Relaxed structures from a DFT study of Si on Mo's site at the 1/2⟨111⟩ edge dislocation in Mo (Im-3m)

They can include metastable forms and reference structures, such as a clean host or a free molecule. Learned potentials proposed many of the starting structures, and made any amorphous part.

The defect in the dipole's cell (Mo608Si), relaxed in PBEsol with the first 430 atoms held:
609
Lattice="39.4671 0 0 0.48 30.9928 -2.5555 0 0 7.6665" pbc="T T T"
Mo 0.737 15.525 -1.279
Mo 19.166 15.548 -1.276
Mo 3.352 15.666 -1.283
Mo 16.553 15.688 -1.271
Mo 5.978 15.79 -1.285
Mo 13.926 15.808 -1.269
Mo 8.623 15.868 -1.281
Mo 11.278 15.875 -1.274
Mo 19.305 20.083 -1.265
Mo 3.249 20.169 -1.292
Mo 16.651 20.191 -1.264
Mo 5.921 20.255 -1.288
Mo 8.605 20.305 -1.281
Mo 11.294 20.31 -1.274
Mo 13.979 20.27 -1.267
Mo 19.516 24.539 -1.283
Mo 3.116 24.606 -1.279
Mo 16.776 24.633 -1.279
Mo 5.853 24.684 -1.278
Mo 8.585 24.732 -1.278
Mo 11.314 24.739 -1.277
Mo 14.043 24.704 -1.277
Mo 19.711 28.874 -1.284
Mo 2.982 28.958 -1.275
Mo 16.897 29.002 -1.282
Mo 5.782 29.067 -1.276
Mo 8.563 29.141 -1.276
Mo 14.105 29.103 -1.283
Mo 11.332 29.156 -1.281
Mo 7.921 9.15 -0.061
Mo 0.536 0.027 -0.001
Mo 17.433 0.123 -0.001
Mo 3.369 0.162 -0.002
Mo 6.193 0.287 -0.003
Mo 14.602 0.259 -0.001
Mo 8.998 0.365 -0.001
Mo 11.792 0.355 -0.001
Mo 26 4.092 0.002
Mo 28.751 4.053 -0.001
Mo 31.499 4.063 -0.003
Mo 34.255 4.121 -0.004
Mo 23.237 4.174 0.003
Mo 37.024 4.211 -0.005
Mo 0.342 4.321 -0.009
Mo 20.457 4.281 0.006
Mo 3.151 4.448 -0.015
Mo 17.654 4.41 0.012
Mo 6.005 4.602 -0.018
Mo 14.806 4.567 0.015
Mo 11.882 4.737 0
Mo 8.942 4.756 -0.001
Mo 26.061 8.509 -0.007
Mo 28.769 8.474 -0.003
Mo 31.477 8.481 0.001
Mo 34.185 8.527 0.005
Mo 23.36 8.578 -0.009
Mo 36.887 8.604 0.007
Mo 20.668 8.673 -0.008
Mo 39.581 8.703 0.005
Mo 2.783 8.817 0
Mo 17.996 8.785 -0.003
Mo 15.368 8.926 0.015
Mo 5.402 8.957 -0.021
Mo 10.372 9.237 0.008
Mo 28.786 12.909 -0.006
Mo 31.459 12.915 0.003
Mo 26.12 12.958 -0.013
Mo 34.122 12.977 0.009
Mo 23.472 13.054 -0.015
Mo 36.768 13.08 0.011
Mo 20.845 13.179 -0.012
Mo 39.395 13.207 0.009
Mo 2.541 13.349 0.006
Mo 18.233 13.32 -0.008
Mo 5.145 13.5 0.004
Mo 15.631 13.474 -0.004
Mo 7.76 13.626 0.002
Mo 13.021 13.609 -0.001
Mo 10.391 13.67 0
Mo 20.969 17.727 0.007
Mo 39.271 17.75 -0.011
Mo 2.426 17.883 -0.013
Mo 18.353 17.864 0.012
Mo 5.066 17.995 -0.012
Mo 15.719 17.981 0.014
Mo 7.724 18.072 -0.007
Mo 10.396 18.096 0.002
Mo 13.065 18.064 0.01
Mo 2.286 22.367 -0.008
Mo 15.813 22.448 0.007
Mo 18.508 22.36 0.006
Mo 4.986 22.452 -0.007
Mo 7.693 22.509 -0.004
Mo 10.401 22.529 0.001
Mo 13.109 22.507 0.004
Mo 2.124 26.756 0.004
Mo 18.688 26.756 -0.007
Mo 4.898 26.854 0.002
Mo 7.657 26.924 0.001
Mo 10.407 26.95 0
Mo 13.156 26.926 -0.003
Mo 15.914 26.857 -0.004
Mo 21.696 30.924 -0.001
Mo 12.836 9.119 0.058
Mo 4.847 6.682 1.25
Mo 7.726 6.818 1.226
Mo 22.242 2.038 1.281
Mo 38.969 2.127 1.272
Mo 19.421 2.17 1.283
Mo 2.33 2.26 1.269
Mo 16.58 2.319 1.285
Mo 5.179 2.408 1.269
Mo 8.033 2.543 1.271
Mo 13.721 2.477 1.281
Mo 10.875 2.571 1.279
Mo 25.12 6.316 1.276
Mo 27.85 6.268 1.276
Mo 30.578 6.262 1.276
Mo 33.309 6.298 1.277
Mo 22.385 6.396 1.278
Mo 36.044 6.367 1.277
Mo 19.643 6.496 1.283
Mo 38.785 6.46 1.275
Mo 2.066 6.567 1.267
Mo 16.886 6.612 1.296
Mo 14.068 6.742 1.31
Mo 11.056 6.852 1.3
Mo 27.882 10.699 1.27
Mo 30.571 10.69 1.277
Mo 33.258 10.725 1.284
Mo 22.534 10.842 1.262
Mo 25.2 10.752 1.264
Mo 35.934 10.801 1.29
Mo 38.594 10.906 1.29
Mo 1.764 11.03 1.288
Mo 19.887 10.957 1.265
Mo 17.268 11.093 1.27
Mo 4.369 11.178 1.281
Mo 14.681 11.264 1.281
Mo 6.945 11.353 1.271
Mo 12.107 11.42 1.286
Mo 9.524 11.462 1.274
Mo 22.646 15.356 1.27
Mo 38.463 15.43 1.279
Mo 20.036 15.499 1.276
Mo 1.608 15.573 1.275
Mo 17.425 15.642 1.284
Mo 4.225 15.71 1.271
Mo 6.857 15.822 1.271
Mo 14.804 15.772 1.287
Mo 9.509 15.879 1.276
Mo 12.163 15.86 1.284
Mo 20.184 20.042 1.288
Mo 1.477 20.097 1.264
Mo 4.138 20.201 1.263
Mo 14.872 20.248 1.29
Mo 17.538 20.157 1.291
Mo 6.814 20.276 1.27
Mo 9.502 20.311 1.276
Mo 12.19 20.302 1.284
Mo 4.029 24.635 1.277
Mo 17.689 24.604 1.276
Mo 6.765 24.704 1.276
Mo 9.495 24.739 1.278
Mo 12.223 24.732 1.278
Mo 14.953 24.684 1.278
Mo 20.653 28.828 1.27
Mo 1.106 28.876 1.282
Mo 3.917 28.997 1.28
Mo 17.833 28.961 1.272
Mo 6.712 29.097 1.28
Mo 12.255 29.145 1.275
Mo 15.033 29.074 1.272
Mo 9.486 29.154 1.278
Mo 37.95 4.246 2.55
Mo 1.275 4.361 2.545
Mo 4.096 4.495 2.539
Mo 6.971 4.659 2.537
Mo 26.964 8.493 2.55
Mo 21.564 8.639 2.547
Mo 24.26 8.552 2.547
Mo 6.254 9.014 2.521
Mo 8.748 9.203 2.507
Mo 27.007 12.936 2.544
Mo 24.353 13.019 2.54
Mo 21.718 13.135 2.542
Mo 19.102 13.271 2.546
Mo 0.676 17.796 2.544
Mo 3.303 17.923 2.542
Mo 5.95 18.025 2.544
Mo 3.185 22.398 2.547
Mo 5.887 22.475 2.549
Mo 19.617 26.718 2.547
Mo 1.48 0.072 2.554
Mo 18.378 0.075 2.554
Mo 4.312 0.206 2.554
Mo 15.544 0.216 2.554
Mo 7.13 0.321 2.553
Mo 12.727 0.331 2.556
Mo 9.93 0.373 2.554
Mo 24.16 4.143 2.558
Mo 26.917 4.074 2.557
Mo 29.666 4.051 2.554
Mo 32.417 4.078 2.552
Mo 35.176 4.148 2.552
Mo 21.386 4.243 2.561
Mo 18.592 4.365 2.566
Mo 15.761 4.51 2.57
Mo 12.871 4.684 2.567
Mo 9.923 4.78 2.555
Mo 29.671 8.472 2.554
Mo 32.38 8.492 2.558
Mo 35.087 8.55 2.561
Mo 37.787 8.635 2.562
Mo 1.008 8.739 2.56
Mo 18.882 8.746 2.551
Mo 3.665 8.86 2.552
Mo 16.235 8.876 2.562
Mo 13.665 9.045 2.599
Mo 11.18 9.222 2.593
Mo 29.677 12.905 2.552
Mo 32.348 12.93 2.561
Mo 35.006 13.008 2.566
Mo 37.646 13.12 2.566
Mo 0.801 13.253 2.564
Mo 3.409 13.399 2.561
Mo 16.498 13.422 2.551
Mo 6.015 13.547 2.559
Mo 13.892 13.569 2.553
Mo 8.635 13.652 2.557
Mo 11.269 13.661 2.556
Mo 19.227 17.82 2.566
Mo 16.6 17.945 2.569
Mo 13.952 18.041 2.567
Mo 8.614 18.086 2.55
Mo 11.287 18.092 2.56
Mo 19.405 22.326 2.561
Mo 16.712 22.421 2.562
Mo 8.596 22.52 2.553
Mo 11.304 22.526 2.557
Mo 14.012 22.491 2.56
Mo 3.05 26.791 2.558
Mo 16.837 26.826 2.55
Mo 5.819 26.882 2.557
Mo 8.574 26.938 2.556
Mo 11.323 26.948 2.554
Mo 14.074 26.907 2.552
Mo 39.539 30.976 2.555
Mo 23.177 1.997 3.836
Mo 37.092 2.045 3.829
Mo 20.364 2.124 3.837
Mo 0.443 2.17 3.827
Mo 3.277 2.308 3.824
Mo 17.53 2.267 3.84
Mo 14.674 2.425 3.839
Mo 6.132 2.458 3.825
Mo 8.98 2.568 3.826
Mo 11.822 2.555 3.837
Mo 26.031 6.296 3.831
Mo 28.759 6.262 3.831
Mo 31.488 6.269 3.831
Mo 34.22 6.318 3.832
Mo 23.297 6.366 3.832
Mo 36.957 6.397 3.832
Mo 0.233 6.494 3.828
Mo 20.558 6.461 3.835
Mo 2.987 6.605 3.816
Mo 17.809 6.572 3.845
Mo 5.788 6.724 3.801
Mo 8.73 6.847 3.791
Mo 26.093 10.73 3.821
Mo 28.778 10.691 3.827
Mo 31.467 10.697 3.834
Mo 34.152 10.747 3.842
Mo 23.421 10.809 3.817
Mo 36.823 10.834 3.845
Mo 20.767 10.916 3.819
Mo 39.476 10.945 3.845
Mo 18.138 11.045 3.824
Mo 2.636 11.076 3.842
Mo 5.231 11.236 3.833
Mo 15.54 11.203 3.832
Mo 7.805 11.399 3.826
Mo 12.967 11.376 3.841
Mo 10.387 11.468 3.835
Mo 23.518 15.311 3.824
Mo 20.905 15.451 3.829
Mo 39.334 15.478 3.833
Mo 2.48 15.62 3.828
Mo 18.296 15.595 3.837
Mo 15.679 15.732 3.841
Mo 5.101 15.752 3.825
Mo 7.739 15.848 3.828
Mo 13.045 15.837 3.841
Mo 10.394 15.881 3.835
Mo 2.362 20.134 3.819
Mo 18.423 20.121 3.846
Mo 5.028 20.23 3.821
Mo 15.762 20.221 3.846
Mo 7.709 20.293 3.827
Mo 10.398 20.313 3.834
Mo 13.085 20.288 3.841
Mo 2.202 24.575 3.833
Mo 18.602 24.572 3.83
Mo 4.942 24.661 3.832
Mo 7.675 24.72 3.832
Mo 10.405 24.741 3.833
Mo 13.133 24.72 3.833
Mo 15.864 24.66 3.832
Mo 2.045 28.918 3.836
Mo 18.771 28.919 3.827
Mo 4.851 29.034 3.835
Mo 15.964 29.04 3.828
Mo 7.638 29.122 3.835
Mo 13.179 29.128 3.829
Mo 10.409 29.159 3.832
Mo 15.018 6.695 3.86
Mo 12.106 6.833 3.881
Mo 19.324 0.027 5.11
Mo 2.425 0.117 5.11
Mo 5.254 0.248 5.109
Mo 16.488 0.17 5.109
Mo 8.065 0.348 5.109
Mo 13.663 0.298 5.111
Mo 10.86 0.369 5.109
Mo 25.081 4.116 5.113
Mo 27.834 4.061 5.111
Mo 30.582 4.054 5.108
Mo 33.335 4.097 5.107
Mo 22.313 4.207 5.115
Mo 36.099 4.179 5.106
Mo 19.526 4.322 5.119
Mo 38.878 4.283 5.103
Mo 2.211 4.403 5.099
Mo 5.047 4.546 5.093
Mo 16.71 4.458 5.126
Mo 13.843 4.626 5.127
Mo 7.948 4.712 5.099
Mo 10.895 4.772 5.108
Mo 25.16 8.528 5.103
Mo 27.866 8.482 5.106
Mo 30.574 8.474 5.11
Mo 33.283 8.508 5.114
Mo 22.462 8.607 5.102
Mo 35.988 8.576 5.117
Mo 19.774 8.708 5.104
Mo 38.685 8.668 5.117
Mo 1.898 8.776 5.114
Mo 17.114 8.829 5.112
Mo 4.54 8.907 5.101
Mo 14.512 8.981 5.139
Mo 7.095 9.082 5.061
Mo 9.574 9.234 5.087
Mo 27.895 12.919 5.101
Mo 30.568 12.907 5.111
Mo 25.235 12.986 5.096
Mo 33.236 12.951 5.118
Mo 35.888 13.042 5.121
Mo 22.594 13.093 5.096
Mo 19.972 13.224 5.099
Mo 38.521 13.163 5.121
Mo 1.672 13.3 5.119
Mo 4.277 13.45 5.115
Mo 17.365 13.37 5.104
Mo 14.762 13.523 5.107
Mo 6.886 13.59 5.114
Mo 12.146 13.64 5.111
Mo 9.513 13.667 5.112
Mo 1.55 17.84 5.099
Mo 20.099 17.774 5.12
Mo 17.478 17.906 5.124
Mo 4.184 17.96 5.098
Mo 14.837 18.013 5.123
Mo 6.836 18.051 5.101
Mo 9.504 18.094 5.109
Mo 12.177 18.081 5.118
Mo 4.085 22.426 5.103
Mo 17.611 22.392 5.118
Mo 6.79 22.494 5.105
Mo 9.499 22.527 5.11
Mo 12.207 22.519 5.113
Mo 14.913 22.471 5.117
Mo 3.974 26.824 5.113
Mo 17.761 26.792 5.105
Mo 6.739 26.905 5.112
Mo 9.491 26.947 5.111
Mo 12.239 26.94 5.108
Mo 14.993 26.884 5.107
Mo 20.75 30.972 5.11
Mo 12.011 9.179 5.168
Mo 6.746 6.771 6.35
Mo 21.304 2.08 6.392
Mo 38.03 2.085 6.383
Mo 1.385 2.214 6.382
Mo 18.477 2.218 6.394
Mo 4.227 2.357 6.38
Mo 15.628 2.372 6.396
Mo 7.084 2.505 6.384
Mo 12.77 2.521 6.391
Mo 9.927 2.575 6.386
Mo 24.209 6.34 6.387
Mo 26.94 6.28 6.386
Mo 29.668 6.26 6.387
Mo 32.398 6.281 6.387
Mo 35.132 6.341 6.387
Mo 21.472 6.427 6.389
Mo 37.871 6.428 6.387
Mo 1.149 6.53 6.381
Mo 18.727 6.533 6.397
Mo 3.913 6.644 6.367
Mo 15.956 6.653 6.412
Mo 13.098 6.794 6.433
Mo 9.837 6.851 6.375
Mo 26.987 10.712 6.378
Mo 29.674 10.688 6.385
Mo 32.363 10.709 6.392
Mo 24.31 10.779 6.374
Mo 35.044 10.772 6.399
Mo 21.649 10.878 6.373
Mo 37.71 10.868 6.401
Mo 0.888 10.987 6.401
Mo 19.011 11 6.377
Mo 3.505 11.125 6.396
Mo 16.403 11.146 6.383
Mo 6.089 11.297 6.385
Mo 13.826 11.325 6.396
Mo 8.665 11.438 6.381
Mo 11.248 11.452 6.396
Mo 21.775 15.403 6.383
Mo 37.592 15.383 6.391
Mo 27.111 19.632 -1.286
Mo 29.692 19.559 -1.282
Mo 32.257 19.621 -1.275
Mo 24.531 19.793 -1.276
Mo 34.844 19.758 -1.278
Mo 37.44 19.923 -1.288
Mo 21.933 19.951 -1.269
Mo 0.598 20.057 -1.292
Mo 27.95 24.156 -1.321
Mo 31.307 24.162 -1.281
Mo 25.049 24.299 -1.299
Mo 22.265 24.427 -1.294
Mo 37.087 24.394 -1.266
Mo 39.84 24.509 -1.276
Mo 28.248 28.444 -1.287
Mo 31.092 28.427 -1.276
Mo 33.928 28.526 -1.28
Mo 25.401 28.574 -1.284
Mo 22.545 28.731 -1.286
Mo 36.794 28.692 -1.273
Mo 39.63 28.831 -1.274
Mo 34.275 24.266 -1.244
Mo 26.185 17.436 0.004
Mo 28.804 17.353 0
Mo 31.434 17.361 -0.002
Mo 34.053 17.457 -0.007
Mo 23.575 17.575 0.004
Mo 36.663 17.6 -0.007
Mo 28.89 21.796 -0.022
Mo 31.333 21.804 0.034
Mo 26.396 21.943 -0.036
Mo 33.834 21.973 0.03
Mo 23.832 22.12 -0.005
Mo 36.415 22.137 0
Mo 21.188 22.252 0.003
Mo 39.068 22.263 -0.007
Mo 30.146 26.225 -0.007
Mo 27.201 26.307 -0.017
Mo 33.093 26.325 0.014
Mo 24.312 26.488 -0.014
Mo 35.973 26.502 0.009
Mo 21.483 26.634 -0.011
Mo 38.797 26.641 0.007
Mo 30.143 30.621 -0.004
Mo 27.347 30.67 0
Mo 32.943 30.679 -0.005
Mo 24.531 30.782 0
Mo 35.759 30.793 -0.003
Mo 38.594 30.93 -0.001
Mo 26.01 24.249 1.239
Mo 30.587 1.847 1.274
Mo 25.04 1.927 1.28
Mo 27.819 1.854 1.279
Mo 33.36 1.901 1.273
Mo 36.156 2.004 1.273
Mo 27.911 15.143 1.272
Mo 30.563 15.13 1.277
Mo 25.271 15.23 1.268
Mo 33.211 15.183 1.283
Mo 35.845 15.291 1.283
Mo 27.979 19.606 1.275
Mo 30.543 19.564 1.284
Mo 25.392 19.731 1.275
Mo 33.125 19.653 1.284
Mo 35.707 19.817 1.272
Mo 22.803 19.902 1.284
Mo 38.311 19.97 1.265
Mo 29.042 24.172 1.287
Mo 32.34 24.168 1.324
Mo 35.227 24.313 1.295
Mo 23.185 24.384 1.26
Mo 38.005 24.436 1.288
Mo 1.289 24.542 1.278
Mo 20.431 24.503 1.271
Mo 29.197 28.425 1.267
Mo 26.361 28.514 1.273
Mo 32.043 28.46 1.276
Mo 34.89 28.588 1.279
Mo 23.493 28.681 1.269
Mo 37.741 28.74 1.282
Mo 34.924 17.501 2.548
Mo 37.532 17.65 2.548
Mo 27.227 21.882 2.505
Mo 24.697 22.067 2.541
Mo 0.493 22.3 2.547
Mo 31.143 26.257 2.531
Mo 25.261 26.433 2.535
Mo 22.422 26.587 2.543
Mo 29.682 17.346 2.556
Mo 27.057 17.4 2.557
Mo 32.308 17.384 2.552
Mo 24.443 17.523 2.56
Mo 21.839 17.678 2.562
Mo 32.181 21.825 2.594
Mo 29.705 21.895 2.59
Mo 34.688 22.032 2.572
Mo 22.074 22.213 2.558
Mo 37.294 22.184 2.553
Mo 28.183 26.261 2.563
Mo 34.068 26.391 2.565
Mo 36.921 26.552 2.565
Mo 39.731 26.682 2.561
Mo 28.283 30.644 2.554
Mo 31.075 30.63 2.552
Mo 25.471 30.739 2.555
Mo 33.878 30.709 2.554
Mo 36.704 30.839 2.553
Mo 22.642 30.875 2.556
Mo 28.743 1.845 3.834
Mo 25.971 1.894 3.835
Mo 31.51 1.858 3.829
Mo 34.292 1.934 3.829
Mo 28.795 15.131 3.828
Mo 31.446 15.138 3.835
Mo 26.149 15.195 3.825
Mo 34.091 15.215 3.838
Mo 36.719 15.336 3.838
Mo 28.834 19.58 3.823
Mo 31.403 19.59 3.844
Mo 26.247 19.67 3.827
Mo 33.99 19.692 3.836
Mo 23.669 19.849 3.837
Mo 36.572 19.871 3.826
Mo 21.06 19.997 3.844
Mo 39.187 20.015 3.82
Mo 26.944 24.197 3.79
Si 30.246 24.197 3.815
Mo 24.127 24.346 3.809
Mo 21.345 24.465 3.824
Mo 38.926 24.473 3.837
Mo 30.143 28.423 3.831
Mo 27.3 28.478 3.825
Mo 32.988 28.491 3.836
Mo 24.447 28.626 3.826
Mo 35.842 28.639 3.837
Mo 21.597 28.781 3.825
Mo 38.687 28.787 3.837
Mo 33.348 24.212 3.868
Mo 36.15 24.357 3.852
Mo 30.558 17.349 5.108
Mo 27.931 17.371 5.111
Mo 33.181 17.417 5.107
Mo 25.314 17.479 5.115
Mo 35.795 17.548 5.104
Mo 22.707 17.625 5.116
Mo 38.401 17.701 5.102
Mo 28.049 21.801 5.08
Mo 30.517 21.894 5.095
Mo 25.552 22.012 5.087
Mo 35.548 22.085 5.12
Mo 22.957 22.168 5.109
Mo 38.18 22.226 5.105
Mo 1.39 22.334 5.103
Mo 20.298 22.29 5.117
Mo 29.16 26.231 5.119
Mo 32.109 26.269 5.1
Mo 26.224 26.372 5.096
Mo 35.026 26.449 5.126
Mo 23.362 26.54 5.096
Mo 37.858 26.597 5.119
Mo 1.196 26.72 5.116
Mo 20.548 26.677 5.101
Mo 29.213 30.627 5.109
Mo 32.006 30.649 5.108
Mo 26.413 30.699 5.109
Mo 34.819 30.749 5.108
Mo 23.586 30.829 5.111
Mo 37.648 30.883 5.109
Mo 33.006 21.904 5.159
Mo 29.665 1.84 6.387
Mo 26.895 1.872 6.391
Mo 32.436 1.878 6.383
Mo 24.111 1.959 6.391
Mo 35.222 1.967 6.385
Mo 29.679 15.127 6.387
Mo 27.03 15.166 6.38
Mo 32.33 15.155 6.391
Mo 24.394 15.267 6.38
Mo 34.969 15.251 6.395
